Relaxed structures from a DFT study of interstitial H near the interface of amorphous SiO2 on amorphous InGaZnO4

They can include metastable forms and reference structures, such as a clean host or a free molecule. Learned potentials proposed many of the starting structures, and made any amorphous part.

A periodic cell (Ga20HIn20O150Si35Zn20, net moment 1 μB), relaxed in r2SCAN:
246
Lattice="11 0 0 0 11 0 0 0 26.3236" pbc="T T T"
Si 9.246 10.013 0.006
O 4.73 10.348 0.001
O 9.751 0.605 0.093
O 7.603 10.102 0.063
O 6.69 1.936 0.375
O 4.609 3.805 0.525
O 1.531 7.508 0.516
Zn 8.681 2.284 0.628
Zn 0.444 5.798 0.625
Ga 6.219 0.203 0.723
O 2.182 2.51 0.74
O 2.081 10.476 0.792
In 5.405 5.852 0.959
O 9.54 6.076 0.969
O 6.645 7.548 1.13
O 9.893 9.169 1.206
Zn 3 3.911 2.005
In 8.632 7.582 1.959
Ga 1.009 8.704 1.968
In 1.981 1.015 2.247
O 9.051 3.201 2.222
O 1.064 4.739 2.202
O 6.107 10.78 2.474
O 4.316 5.402 2.692
O 2.757 8.454 2.847
Zn 4.706 9.348 2.751
Ga 10.711 3.6 2.887
O 6.021 2.849 3.15
O 10.958 7.487 3.068
O 0.787 10.236 3.148
O 0.431 1.971 3.272
O 3.576 10.918 3.322
O 3.146 2.543 3.458
Zn 7.873 2.495 3.57
O 8.177 8.548 3.732
Ga 5.59 4.519 3.794
Zn 3.696 6.984 3.78
O 7.054 5.638 3.921
Zn 0.797 5.915 3.947
Zn 7.435 10.293 3.898
In 5.08 1.211 4.031
Ga 2.302 9.858 4.181
O 8.596 0.816 4.262
O 5.169 8.196 4.287
O 10.387 4.513 4.515
In 10.682 0.608 4.686
In 9.989 8.193 4.819
O 2.438 6.129 4.942
Zn 6.861 7.394 4.934
Ga 2.609 2.226 5.211
O 6.174 10.872 5.288
O 1.808 0.565 5.386
In 8.424 4.939 5.41
O 4.798 4.582 5.457
O 7.321 3.132 5.573
O 2.71 9.005 5.721
O 10.671 9.833 5.796
O 4.309 1.904 5.935
O 8.637 6.957 5.896
Zn 5.049 9.302 5.999
O 0.229 6.986 6.098
O 10.155 1.857 6.333
O 1.9 3.569 6.297
Ga 3.193 4.992 6.3
In 7.969 1.232 6.398
Zn 10.904 3.655 6.366
Ga 1.925 7.531 6.527
Ga 5.656 3.496 6.748
O 6.24 7.924 6.956
O 9.482 4.759 7.309
In 2.025 10.487 7.264
O 3.065 6.403 7.451
Ga 10.03 6.62 7.512
O 8.216 10.471 7.459
O 6.174 1.817 7.632
O 4.27 10.142 7.599
Ga 4.541 0.96 7.694
O 6.633 4.898 7.652
Zn 10.083 9.809 7.665
O 4.04 3.912 7.917
Ga 7.55 8.809 7.899
O 2.773 1.274 8.197
O 1.589 8.613 8.175
O 9.25 8.112 8.319
Zn 10.399 1.656 8.372
Zn 5.67 6.591 8.367
O 8.524 2.207 8.472
Ga 2.425 3.045 8.464
O 0.356 10.994 8.483
Ga 7.991 4.018 8.612
O 0.586 3.249 8.763
O 0.393 6.147 8.776
Ga 6.851 1.456 9.435
In 2.303 6.962 9.408
O 4.37 7.625 9.504
O 6.862 9.085 9.602
O 5.057 0.712 9.707
Ga 10.794 4.675 9.667
In 4.783 9.605 9.759
O 6.652 3.293 9.936
Zn 4.868 4.112 9.857
O 8.96 4.904 9.939
Zn 0.95 9.652 9.991
O 3.157 3.039 10.258
O 6.278 6.078 10.429
O 3.485 5.56 10.593
O 2.86 10.119 10.748
O 7.695 0.689 10.886
In 8.388 9.603 10.899
O 10.329 10.327 10.854
In 3.162 1.127 10.977
O 1.395 8.008 11.091
Ga 7.931 5.847 11.218
O 0.547 4.978 11.332
Ga 4.782 6.732 11.322
O 9.78 2.529 11.413
Zn 2.374 4.267 11.537
O 8.966 7.305 11.659
Ga 10.582 0.902 11.807
In 7.749 2.677 11.816
O 1.281 1.604 11.957
O 4.77 8.5 12.044
In 0.143 6.912 12.344
O 5.716 2.515 12.357
Zn 10.581 3.841 12.612
O 7.612 4.657 12.597
In 2.699 8.937 12.723
O 7.577 9.466 12.819
O 3.609 1.113 13.062
O 4.571 5.727 13.088
O 9.932 0.069 13.396
O 2.185 6.872 13.394
Si 5.114 1.539 13.541
O 2.456 4.172 13.469
Ga 5.761 9.201 13.525
Zn 7.914 0.218 13.647
O 10.225 5.506 13.637
Zn 8.512 7.894 13.553
O 5.935 0.134 13.653
O 10.406 8.399 13.686
O 1.372 10.171 13.758
In 5.957 4.225 13.898
Si 3.114 5.631 13.898
In 1.898 2.03 13.979
O 8.215 2.104 13.997
O 10.857 2.695 14.146
Si 10.834 9.896 14.131
O 6.644 7.763 14.412
O 4.076 9.217 14.506
O 5.107 2.532 14.791
Si 9.459 2.55 14.966
Si 9.749 5.453 15.179
O 8.651 6.65 15.417
O 9.076 4.029 15.529
O 6.349 5.303 15.545
O 3.409 5.663 15.492
Si 6.998 6.734 15.629
O 10.358 10.033 15.693
O 2.105 2.027 15.96
O 0.036 5.677 16.117
Si 4.046 9.696 16.07
O 9.705 1.552 16.211
O 5.367 10.606 16.269
O 2.732 10.52 16.5
O 7.887 10.756 16.479
Si 9.49 0.008 16.639
Si 3.583 5.126 17.012
Si 2.466 1.01 17.124
O 4.388 3.749 17.057
O 6.649 7.406 17.057
O 4.215 8.467 17.094
Si 6.501 0.191 17.232
O 6.315 1.792 17.383
O 2.085 4.949 17.635
Si 0.572 5.516 17.617
Si 4.96 2.53 17.916
Si 5.251 7.505 17.874
O 3.787 1.419 17.994
O 4.439 6.119 17.975
O 1.265 0.953 18.21
O 9.925 10.764 18.17
O 0.559 7.013 18.25
O 10.573 4.568 18.485
O 6.439 10.547 18.721
Si 10.912 0.724 19.026
O 10.059 2.081 19.269
O 5.715 8.086 19.328
O 5.349 3.092 19.397
O 2.59 8.131 19.585
Si 10.325 3.589 19.744
Si 1.148 7.397 19.688
Si 5.851 9.615 19.891
O 4.331 9.976 20.346
O 0.265 0.053 20.448
O 3.101 3.987 20.426
O 1.345 6.04 20.533
O 0.153 8.408 20.469
Si 4.686 3.842 20.643
O 0.633 3.527 20.68
O 9.104 4.119 20.698
O 5.226 5.361 20.846
Si 3.315 8.835 20.858
Si 1.761 4.585 21.068
O 6.723 9.791 21.237
Si 0.594 9.735 21.3
O 4.016 7.658 21.743
O 2.158 9.589 21.703
O 4.961 3.004 21.998
Si 4.978 6.398 22.058
Si 8.818 3.955 22.28
O 6.451 6.939 22.4
O 7.544 3.009 22.532
O 1.888 4.746 22.666
O 10.796 9.821 22.686
O 8.877 8.01 22.773
Si 6.72 10.359 22.77
O 6.06 0.831 22.889
Si 6.095 2.433 22.983
O 10.155 3.413 23.021
O 8.518 5.393 23.035
O 8.303 10.576 23.124
Si 7.822 6.871 23.198
O 4.342 5.556 23.322
Si 9.407 9.432 23.354
O 6.035 9.344 23.797
Si 2.88 5.076 23.881
O 5.75 2.925 24.492
Si 10.542 3.455 24.597
O 2.333 6.364 24.713
O 2.879 3.697 24.758
O 7.563 6.961 24.804
O 0.648 2.299 24.932
O 9.702 9.335 24.947
O 2.938 0.934 25.085
O 2.801 9.101 25.064
O 10.904 4.931 25.18
O 9.104 3.182 25.333
Si 2.219 2.374 25.451
In 8.69 5.322 25.618
In 6.125 8.477 25.618
Si 2.729 7.59 25.701
H 10.482 0.896 25.84
Si 3.124 10.496 25.874
Si 5.911 3.268 26.063
O 4.282 7.298 26.175
O 6.873 4.579 26.309

A periodic cell (Ga20HIn20O150Si35Zn20, net moment 1 μB), relaxed in r2SCAN:
246
Lattice="11 0 0 0 11 0 0 0 26.3236" pbc="T T T"
O 7.622 10.002 0.129
Si 9.309 10 0.101
O 4.672 10.448 0.099
H 1.074 10.865 0.144
O 9.903 0.456 0.336
O 6.796 1.898 0.376
O 1.499 7.55 0.48
Zn 8.941 2.057 0.585
O 4.676 3.712 0.567
Zn 0.459 5.789 0.588
O 1.944 10.681 0.557
Ga 6.29 0.189 0.729
O 2.219 2.518 0.716
In 5.365 5.797 0.9
O 9.558 5.991 1.032
O 6.632 7.461 1.145
O 9.924 8.974 1.221
Zn 2.989 3.925 2.004
In 8.585 7.468 2.016
Ga 0.799 8.589 2.02
O 9.039 3.179 2.143
O 1.055 4.747 2.199
In 1.934 1.105 2.283
O 6.104 10.783 2.48
O 4.29 5.396 2.663
Zn 4.71 9.353 2.719
O 2.623 8.434 2.807
Ga 10.652 3.642 2.851
O 0.75 10.27 3.05
O 6 2.848 3.155
O 10.856 7.415 3.162
O 3.519 10.91 3.196
O 0.403 2.035 3.311
Zn 7.857 2.473 3.471
O 3.135 2.555 3.462
Zn 3.624 6.985 3.707
O 8.128 8.53 3.749
Ga 5.572 4.525 3.776
O 7.039 5.648 3.904
Zn 7.402 10.286 3.918
In 5.033 1.201 3.99
Zn 0.756 5.879 4.008
Ga 2.254 9.846 4.105
O 5.103 8.181 4.234
O 8.558 0.821 4.261
O 10.327 4.511 4.509
In 10.648 0.612 4.662
O 2.418 6.14 4.939
Zn 6.796 7.39 4.929
In 9.911 8.19 4.884
Ga 2.586 2.241 5.218
O 1.798 0.569 5.325
O 6.084 10.848 5.256
O 4.785 4.6 5.443
In 8.378 4.937 5.424
O 7.286 3.136 5.573
O 2.679 9.019 5.67
O 10.714 9.83 5.768
O 4.297 1.917 5.912
O 8.579 6.947 5.939
Zn 4.979 9.291 5.968
O 0.199 6.975 6.114
O 10.145 1.848 6.327
O 1.872 3.591 6.282
Zn 10.875 3.651 6.349
Ga 3.182 5.003 6.295
In 7.959 1.259 6.392
Ga 1.906 7.542 6.504
Ga 5.636 3.49 6.725
O 6.191 7.925 6.928
In 1.987 10.491 7.217
O 9.464 4.75 7.312
O 8.22 10.424 7.313
O 3.051 6.421 7.439
Ga 10.014 6.608 7.539
O 6.15 1.804 7.625
O 6.612 4.895 7.645
Zn 10.073 9.807 7.642
O 4.229 10.139 7.585
Ga 4.513 0.955 7.661
O 4.016 3.917 7.9
Ga 7.528 8.803 7.851
O 2.742 1.284 8.133
O 1.574 8.617 8.152
O 9.23 8.119 8.315
Zn 10.382 1.656 8.37
Zn 5.649 6.589 8.352
O 8.5 2.198 8.46
Ga 2.407 3.042 8.459
O 0.337 10.991 8.467
Ga 7.973 4.015 8.607
O 0.569 3.242 8.764
O 0.378 6.141 8.793
Ga 6.802 1.466 9.437
In 2.292 6.967 9.397
O 4.361 7.627 9.498
O 6.851 9.139 9.549
O 5.015 0.721 9.698
Ga 10.784 4.661 9.678
In 4.758 9.611 9.733
Zn 4.847 4.116 9.839
O 6.63 3.301 9.93
O 8.948 4.892 9.937
Zn 0.944 9.66 9.982
O 3.142 3.031 10.247
O 6.283 6.103 10.42
O 3.485 5.558 10.581
O 2.847 10.124 10.747
O 10.322 10.338 10.846
O 7.674 0.698 10.866
In 8.376 9.616 10.871
In 3.164 1.129 11
O 1.39 8.008 11.082
Ga 7.928 5.849 11.214
O 0.544 4.971 11.338
Ga 4.781 6.735 11.315
O 9.781 2.526 11.417
Zn 2.374 4.267 11.534
O 8.969 7.303 11.649
Ga 10.589 0.902 11.817
In 7.748 2.675 11.812
O 1.286 1.608 11.974
O 4.767 8.504 12.04
In 0.142 6.911 12.341
O 5.718 2.509 12.358
Zn 10.579 3.84 12.623
O 7.611 4.655 12.588
In 2.701 8.935 12.723
O 7.574 9.475 12.793
O 3.615 1.113 13.081
O 4.576 5.73 13.08
O 9.936 0.065 13.4
O 2.19 6.872 13.391
O 2.465 4.173 13.467
Zn 8.513 7.905 13.535
Ga 5.765 9.205 13.519
Si 5.123 1.541 13.552
O 10.231 5.508 13.643
O 5.946 0.137 13.67
Zn 7.923 0.217 13.651
O 10.405 8.397 13.685
O 1.375 10.163 13.759
In 5.964 4.232 13.899
Si 3.122 5.633 13.897
In 1.907 2.041 13.998
O 8.224 2.107 14.001
Si 10.837 9.892 14.135
O 10.863 2.693 14.153
O 6.662 7.773 14.403
O 4.091 9.224 14.509
O 5.117 2.542 14.795
Si 9.465 2.551 14.975
Si 9.759 5.459 15.188
O 8.661 6.655 15.424
O 9.088 4.032 15.536
O 6.355 5.318 15.54
O 3.425 5.66 15.489
Si 7.009 6.746 15.627
O 10.365 10.031 15.697
O 2.112 2.041 15.981
O 0.046 5.691 16.124
Si 4.063 9.702 16.075
O 9.715 1.55 16.217
O 5.389 10.598 16.294
O 2.753 10.537 16.493
O 7.903 10.755 16.506
Si 9.507 0.007 16.653
Si 3.6 5.133 17.015
O 6.654 7.426 17.049
Si 2.487 1.018 17.137
O 4.404 3.755 17.068
O 4.211 8.467 17.095
Si 6.519 0.194 17.259
O 6.331 1.797 17.396
O 2.101 4.971 17.638
Si 0.584 5.527 17.625
Si 4.98 2.541 17.933
Si 5.259 7.517 17.873
O 3.808 1.428 18.006
O 4.46 6.125 17.976
O 1.298 0.937 18.232
O 9.955 10.758 18.178
O 0.554 7.016 18.276
O 10.598 4.56 18.482
O 6.462 10.563 18.756
Si 10.941 0.713 19.042
O 10.097 2.075 19.273
O 5.723 8.099 19.326
O 5.374 3.107 19.411
O 2.583 8.147 19.595
Si 10.36 3.584 19.745
Si 1.144 7.407 19.713
Si 5.857 9.621 19.911
O 4.331 9.993 20.339
O 3.144 4.039 20.43
O 0.279 0.048 20.47
O 0.153 8.412 20.506
O 1.353 6.055 20.563
O 0.674 3.535 20.677
Si 4.725 3.869 20.66
O 9.124 4.101 20.682
O 5.294 5.378 20.867
Si 3.32 8.851 20.86
Si 1.791 4.6 21.079
Si 0.598 9.738 21.339
O 6.707 9.755 21.277
O 4.055 7.68 21.725
O 2.169 9.588 21.728
O 4.98 3.025 22.017
Si 5.032 6.437 22.058
Si 8.834 3.939 22.263
O 6.492 6.994 22.429
O 7.565 2.987 22.523
O 1.937 4.742 22.679
O 10.808 9.84 22.729
O 8.93 8.003 22.809
Si 6.717 10.344 22.804
O 6.062 0.822 22.864
Si 6.117 2.421 22.986
O 10.174 3.416 23.001
O 8.526 5.378 22.995
Si 7.877 6.856 23.204
O 8.294 10.542 23.172
O 4.386 5.615 23.327
Si 9.431 9.429 23.422
Si 2.92 5.155 23.876
O 5.989 9.389 23.873
O 5.787 2.877 24.508
Si 10.592 3.459 24.569
O 2.343 6.465 24.653
O 0.788 2.398 24.819
O 2.977 3.834 24.827
O 7.623 6.917 24.816
O 3.044 1.044 24.981
O 2.824 9.171 25.049
O 9.708 9.308 25.007
O 10.913 4.96 25.15
O 9.187 3.15 25.35
Si 2.299 2.472 25.415
In 6.241 8.413 25.626
In 8.723 5.253 25.663
Si 2.728 7.648 25.695
Si 3.21 10.604 25.726
Si 5.985 3.207 26.082
O 4.271 7.338 26.19
O 6.876 4.573 26.277

A periodic cell (Ga20HIn20O150Si35Zn20, net moment 1 μB), relaxed in r2SCAN:
246
Lattice="11 0 0 0 11 0 0 0 26.3236" pbc="T T T"
O 4.816 10.354 -0.001
Si 9.352 10.061 0.119
O 7.661 9.972 0.172
O 9.827 0.532 0.436
O 6.815 1.88 0.361
Zn 0.363 5.927 0.436
O 4.74 3.664 0.458
O 1.522 7.53 0.467
Zn 8.902 2.13 0.623
Ga 6.333 0.162 0.745
O 2.216 2.628 0.783
In 5.419 5.816 0.846
O 2.175 10.544 0.805
O 9.489 6.083 0.91
O 6.603 7.512 1.132
O 9.995 9.012 1.211
H 1.306 3.868 1.464
O 0.754 4.571 1.893
In 8.574 7.558 1.924
Zn 3.707 3.473 2.038
Ga 0.864 8.636 1.966
In 1.828 1.006 2.216
O 8.856 3.229 2.206
O 6.078 10.794 2.503
O 4.402 5.35 2.629
Zn 4.667 9.334 2.732
O 2.654 8.401 2.825
Ga 10.485 3.587 2.903
O 10.91 7.388 3.123
O 0.719 10.21 3.149
O 0.302 1.987 3.243
O 5.84 2.844 3.152
O 3.525 10.867 3.323
O 3.039 2.441 3.478
Zn 7.728 2.436 3.515
Zn 3.639 6.925 3.675
O 8.13 8.528 3.711
Ga 5.634 4.56 3.842
Zn 7.392 10.271 3.909
O 7.09 5.652 3.95
In 5.017 1.129 4.075
Ga 2.252 9.797 4.134
Zn 0.668 5.942 4.221
O 8.525 0.812 4.277
O 5.107 8.149 4.255
O 10.336 4.504 4.531
In 10.627 0.605 4.677
In 9.927 8.215 4.811
O 2.439 6.071 4.898
Zn 6.824 7.407 4.933
Ga 2.563 2.203 5.253
O 6.125 10.813 5.317
O 1.737 0.567 5.392
O 7.254 3.119 5.531
O 4.786 4.592 5.47
In 8.371 4.927 5.481
O 2.673 9.011 5.712
O 10.607 9.837 5.806
O 4.273 1.896 5.949
O 8.632 6.96 5.922
Zn 4.974 9.255 5.992
O 0.226 6.985 6.083
O 10.112 1.846 6.34
O 1.873 3.574 6.31
Ga 3.173 4.996 6.293
In 7.937 1.234 6.398
Zn 10.879 3.625 6.419
Ga 1.907 7.562 6.562
Ga 5.62 3.483 6.756
O 6.217 7.915 6.95
O 9.476 4.76 7.327
In 1.984 10.499 7.257
O 3.034 6.405 7.444
Ga 10.002 6.635 7.51
O 8.173 10.488 7.491
O 6.146 1.809 7.63
O 6.639 4.888 7.626
O 4.226 10.124 7.606
Ga 4.516 0.938 7.709
Zn 10.039 9.827 7.681
O 4.021 3.918 7.921
Ga 7.516 8.815 7.904
O 2.745 1.277 8.191
O 1.566 8.619 8.18
O 9.224 8.122 8.325
Zn 10.363 1.649 8.397
Zn 5.669 6.584 8.375
O 8.496 2.212 8.474
Ga 2.405 3.046 8.468
O 0.328 10.994 8.498
Ga 7.96 4.014 8.641
O 0.559 3.252 8.755
O 0.372 6.158 8.767
Ga 6.824 1.451 9.431
In 2.286 6.956 9.418
O 4.351 7.612 9.5
O 6.836 9.073 9.614
O 5.029 0.706 9.703
Ga 10.774 4.685 9.659
In 4.757 9.595 9.767
O 6.624 3.289 9.938
Zn 4.84 4.103 9.874
O 8.942 4.906 9.947
Zn 0.926 9.654 10.006
O 3.131 3.033 10.26
O 6.269 6.074 10.426
O 3.469 5.552 10.597
O 2.84 10.115 10.755
O 7.669 0.685 10.874
In 8.362 9.611 10.912
O 10.309 10.326 10.875
In 3.137 1.122 10.989
O 1.379 8.004 11.092
Ga 7.917 5.844 11.231
O 0.529 4.979 11.325
Ga 4.772 6.726 11.322
O 9.76 2.516 11.42
Zn 2.35 4.261 11.542
O 8.952 7.303 11.67
Ga 10.568 0.897 11.835
In 7.731 2.652 11.831
O 1.266 1.608 11.97
O 4.764 8.5 12.037
O 5.696 2.509 12.355
In 0.132 6.913 12.351
Zn 10.559 3.84 12.607
O 7.602 4.641 12.596
In 2.692 8.934 12.73
O 7.578 9.477 12.845
O 3.593 1.106 13.069
O 4.568 5.722 13.08
O 9.922 0.067 13.425
O 2.183 6.87 13.391
Si 5.099 1.534 13.542
O 2.451 4.171 13.472
Ga 5.756 9.197 13.523
O 10.226 5.503 13.64
Zn 8.508 7.895 13.56
O 5.926 0.134 13.656
Zn 7.907 0.207 13.737
O 10.404 8.398 13.701
O 1.368 10.171 13.758
In 5.948 4.219 13.902
Si 3.113 5.629 13.896
In 1.891 2.034 13.996
O 8.208 2.109 14.02
O 10.85 2.699 14.143
Si 10.835 9.894 14.148
O 6.626 7.74 14.391
O 4.074 9.215 14.502
O 5.091 2.529 14.79
Si 9.461 2.56 14.978
Si 9.755 5.464 15.186
O 8.647 6.656 15.406
O 9.09 4.038 15.545
O 6.357 5.29 15.547
O 3.425 5.661 15.484
Si 6.992 6.727 15.618
O 10.382 10.036 15.716
O 2.089 2.024 15.978
O 0.039 5.715 16.12
Si 4.049 9.691 16.068
O 9.723 1.561 16.219
O 5.381 10.584 16.265
O 7.902 10.768 16.438
O 2.742 10.524 16.496
Si 9.505 0.018 16.647
O 4.391 3.742 17.05
Si 3.593 5.122 17.006
O 6.646 7.412 17.037
Si 2.468 1.006 17.138
O 4.208 8.455 17.084
Si 6.517 0.184 17.218
O 6.319 1.783 17.366
O 2.093 4.957 17.619
Si 0.587 5.539 17.617
Si 4.971 2.527 17.912
Si 5.253 7.503 17.864
O 3.795 1.419 17.997
O 4.453 6.111 17.968
O 1.274 0.923 18.229
O 9.91 10.782 18.185
O 0.59 7.028 18.266
O 10.595 4.581 18.474
O 6.488 10.534 18.702
Si 10.914 0.725 19.047
O 10.087 2.099 19.278
O 5.728 8.082 19.311
O 5.383 3.1 19.382
O 2.622 8.162 19.58
Si 10.356 3.611 19.742
Si 1.188 7.413 19.702
Si 5.897 9.606 19.877
O 4.385 9.998 20.334
O 3.13 3.981 20.383
O 0.248 0.052 20.471
O 1.408 6.056 20.541
O 0.193 8.411 20.496
Si 4.713 3.856 20.624
O 0.664 3.553 20.678
O 9.139 4.166 20.682
O 5.236 5.378 20.829
Si 3.352 8.872 20.849
Si 1.811 4.591 21.06
O 6.792 9.744 21.209
Si 0.619 9.745 21.328
O 4.059 7.694 21.728
O 2.199 9.633 21.689
O 4.982 3.022 21.983
Si 5.029 6.437 22.032
Si 8.843 3.969 22.258
O 6.515 6.972 22.326
O 7.573 3.008 22.459
O 1.982 4.727 22.656
O 10.853 9.813 22.73
Si 6.781 10.343 22.733
O 6.099 0.81 22.761
O 8.937 8.022 22.845
Si 6.142 2.403 22.911
O 10.164 3.405 22.999
O 8.522 5.396 23.037
O 8.351 10.581 23.113
Si 7.847 6.895 23.191
O 4.414 5.619 23.321
Si 9.463 9.458 23.425
O 6.082 9.357 23.78
Si 2.944 5.149 23.869
O 5.845 2.834 24.445
Si 10.598 3.475 24.565
O 2.349 6.468 24.624
O 2.992 3.832 24.828
O 7.525 6.95 24.788
O 0.8 2.439 24.866
O 9.733 9.394 25.01
O 10.89 5.013 25.053
O 2.85 9.179 25.078
O 3.069 1.048 25.156
O 9.202 3.184 25.369
Si 2.312 2.482 25.469
In 8.701 5.297 25.54
In 6.169 8.5 25.611
Si 2.741 7.652 25.668
Si 3.207 10.57 25.893
Si 6.063 3.172 25.999
O 6.895 4.566 26.217
O 4.282 7.306 26.154

A periodic cell (Ga20HIn20O150Si35Zn20, charge -1), relaxed in r2SCAN:
246
Lattice="11 0 0 0 11 0 0 0 26.3236" pbc="T T T"
Si 9.309 10.087 0.035
O 7.017 4.561 0.06
O 4.76 10.298 0.055
O 9.751 0.58 0.167
O 7.621 9.993 0.167
O 6.745 1.917 0.424
O 4.738 3.884 0.517
O 1.603 7.467 0.541
O 2.536 2.46 0.63
Zn 0.52 5.763 0.623
Ga 6.278 0.187 0.736
Zn 8.938 2.167 0.67
O 2.09 10.403 0.773
In 5.529 5.835 1.004
O 9.624 6.074 0.984
O 6.775 7.483 1.145
O 10.037 9.133 1.16
H 0.309 2.066 1.781
Zn 3.079 3.894 1.93
In 8.752 7.619 1.936
Ga 0.953 8.808 1.881
In 1.827 1.075 2.109
O 1.12 4.699 2.207
O 9.109 3.122 2.311
O 6.038 10.811 2.493
O 4.308 5.442 2.682
Zn 4.574 9.428 2.705
Ga 10.819 3.468 2.904
O 2.648 8.51 2.865
O 10.935 7.555 3.076
O 0.713 10.391 3.145
O 5.982 2.868 3.183
O 3.461 10.966 3.273
O 3.118 2.545 3.39
Zn 7.829 2.491 3.556
Zn 3.607 7.02 3.745
O 8.165 8.586 3.691
Ga 5.527 4.531 3.808
Zn 0.754 5.925 3.85
O 6.99 5.647 3.904
Zn 7.354 10.313 3.892
In 4.941 1.256 4.003
O 0.593 2.374 4.214
O 5.114 8.231 4.21
Ga 2.216 9.93 4.201
O 8.561 0.807 4.281
O 10.284 4.647 4.433
In 10.63 0.586 4.772
Zn 6.806 7.427 4.84
In 9.936 8.169 4.832
O 2.373 6.116 4.921
Ga 2.36 2.245 5.092
O 6.079 10.921 5.276
In 8.373 4.97 5.377
O 1.812 0.471 5.463
O 4.749 4.624 5.468
O 7.271 3.16 5.594
O 2.69 8.969 5.691
O 10.66 9.786 5.811
O 4.142 1.948 5.887
O 8.538 6.988 5.877
Zn 4.968 9.305 5.947
Zn 10.828 3.571 6.093
O 0.169 6.982 6.122
Ga 3.122 4.975 6.29
In 7.878 1.231 6.399
O 10.03 1.81 6.425
O 1.839 3.567 6.411
Ga 1.881 7.513 6.488
Ga 5.604 3.531 6.746
O 6.154 7.935 6.92
O 9.426 4.74 7.278
In 1.987 10.454 7.301
O 3.024 6.398 7.434
O 8.175 10.421 7.373
Ga 10.002 6.575 7.53
Ga 4.439 0.998 7.562
O 6.077 1.833 7.61
O 4.229 10.165 7.571
O 6.578 4.923 7.66
Zn 10.034 9.785 7.666
Ga 7.503 8.774 7.845
O 4.004 3.908 7.917
O 1.542 8.588 8.171
O 2.726 1.252 8.263
Zn 5.6 6.596 8.327
O 9.196 8.075 8.307
Zn 10.33 1.659 8.399
Ga 2.344 3.039 8.404
O 8.422 2.191 8.501
O 0.292 10.968 8.502
Ga 7.955 4.024 8.579
O 0.359 6.11 8.793
O 0.533 3.176 8.877
Ga 6.751 1.484 9.439
In 2.265 6.956 9.391
O 4.332 7.639 9.484
O 6.826 9.105 9.553
O 5.01 0.712 9.728
Ga 10.759 4.636 9.683
In 4.744 9.625 9.704
Zn 4.798 4.105 9.825
O 6.586 3.32 9.932
O 8.921 4.884 9.931
Zn 0.898 9.647 9.998
O 3.098 3.061 10.236
O 6.265 6.124 10.42
O 3.454 5.579 10.588
O 2.816 10.113 10.727
O 7.643 0.709 10.878
In 3.114 1.133 10.911
In 8.329 9.638 10.858
O 10.28 10.321 10.877
O 1.36 8.002 11.085
Ga 7.905 5.852 11.201
O 0.51 4.98 11.347
Ga 4.761 6.744 11.302
O 9.755 2.526 11.431
Zn 2.339 4.272 11.522
O 8.955 7.295 11.652
Ga 10.555 0.899 11.82
In 7.726 2.698 11.787
O 1.254 1.588 11.957
O 4.742 8.504 12.036
In 0.115 6.909 12.345
O 5.709 2.527 12.36
Zn 10.561 3.84 12.629
O 7.595 4.666 12.588
In 2.679 8.94 12.697
O 7.548 9.477 12.787
O 3.59 1.113 13.013
O 4.554 5.729 13.075
O 9.911 0.067 13.415
O 2.17 6.876 13.393
Si 5.085 1.54 13.519
O 2.437 4.176 13.459
Zn 8.49 7.907 13.521
Ga 5.742 9.204 13.507
Zn 7.89 0.233 13.617
O 5.912 0.14 13.652
O 10.218 5.505 13.656
O 10.379 8.396 13.694
O 1.355 10.158 13.749
In 5.933 4.222 13.884
Si 3.101 5.632 13.887
In 1.897 2.03 13.964
O 8.2 2.11 14
Si 10.819 9.891 14.136
O 10.847 2.686 14.154
O 6.648 7.767 14.393
O 4.07 9.215 14.497
O 5.049 2.534 14.771
Si 9.446 2.545 14.97
Si 9.741 5.45 15.196
O 8.646 6.646 15.432
O 9.069 4.023 15.54
O 6.338 5.308 15.524
O 3.409 5.653 15.481
Si 6.994 6.735 15.613
O 10.373 10.032 15.706
O 2.093 2.022 15.951
O 0.027 5.667 16.139
Si 4.047 9.691 16.06
O 9.695 1.549 16.218
O 5.379 10.581 16.271
O 2.739 10.524 16.484
O 7.897 10.738 16.488
Si 9.498 0.004 16.649
Si 3.594 5.123 17.003
O 6.637 7.415 17.035
Si 2.469 1.01 17.115
O 4.409 3.752 17.059
O 4.198 8.459 17.084
Si 6.51 0.182 17.23
O 6.32 1.785 17.354
O 2.1 4.94 17.629
Si 0.583 5.498 17.631
Si 4.974 2.525 17.91
Si 5.247 7.512 17.863
O 3.793 1.421 17.978
O 4.446 6.121 17.965
O 1.28 0.933 18.211
O 9.934 10.759 18.179
O 0.564 6.991 18.272
O 10.614 4.529 18.502
O 6.449 10.563 18.728
Si 10.938 0.694 19.045
O 10.104 2.056 19.314
O 5.724 8.1 19.308
O 5.383 3.064 19.392
O 2.601 8.121 19.58
Si 1.169 7.37 19.706
Si 10.389 3.565 19.779
Si 5.853 9.625 19.891
O 4.325 9.982 20.316
O 3.173 3.965 20.466
O 1.4 6.006 20.525
O 0.176 8.363 20.51
O 0.3 10.998 20.451
O 0.71 3.502 20.697
Si 4.763 3.831 20.654
O 9.181 4.113 20.729
O 5.3 5.357 20.803
Si 3.339 8.823 20.848
Si 1.829 4.568 21.098
O 6.704 9.789 21.246
Si 0.619 9.696 21.336
O 4.086 7.653 21.701
O 2.189 9.55 21.72
O 5.077 3.015 22.012
Si 5.063 6.402 22.015
Si 8.902 3.933 22.314
O 6.534 6.945 22.349
O 7.65 2.95 22.532
O 1.967 4.778 22.686
O 10.837 9.796 22.724
O 8.934 7.988 22.788
Si 6.755 10.346 22.788
O 6.099 0.822 22.928
Si 6.195 2.424 23.014
O 8.56 5.368 23.046
O 10.242 3.418 23.05
O 8.346 10.559 23.076
Si 7.875 6.851 23.202
O 4.446 5.563 23.279
Si 9.437 9.418 23.39
O 6.099 9.324 23.828
Si 3.022 5.026 23.875
O 5.901 2.949 24.518
Si 10.655 3.452 24.63
O 3.124 3.593 24.631
O 2.499 6.248 24.811
O 7.583 6.915 24.801
O 0.834 2.382 24.884
O 2.997 0.817 25.008
O 9.648 9.298 24.976
O 2.882 9.013 25.069
O 10.99 4.962 25.172
Si 2.392 2.318 25.358
O 9.228 3.202 25.39
In 8.787 5.31 25.631
In 6.226 8.46 25.661
Si 2.826 7.526 25.76
Si 3.162 10.425 25.869
Si 6.046 3.267 26.103
O 4.381 7.301 26.269
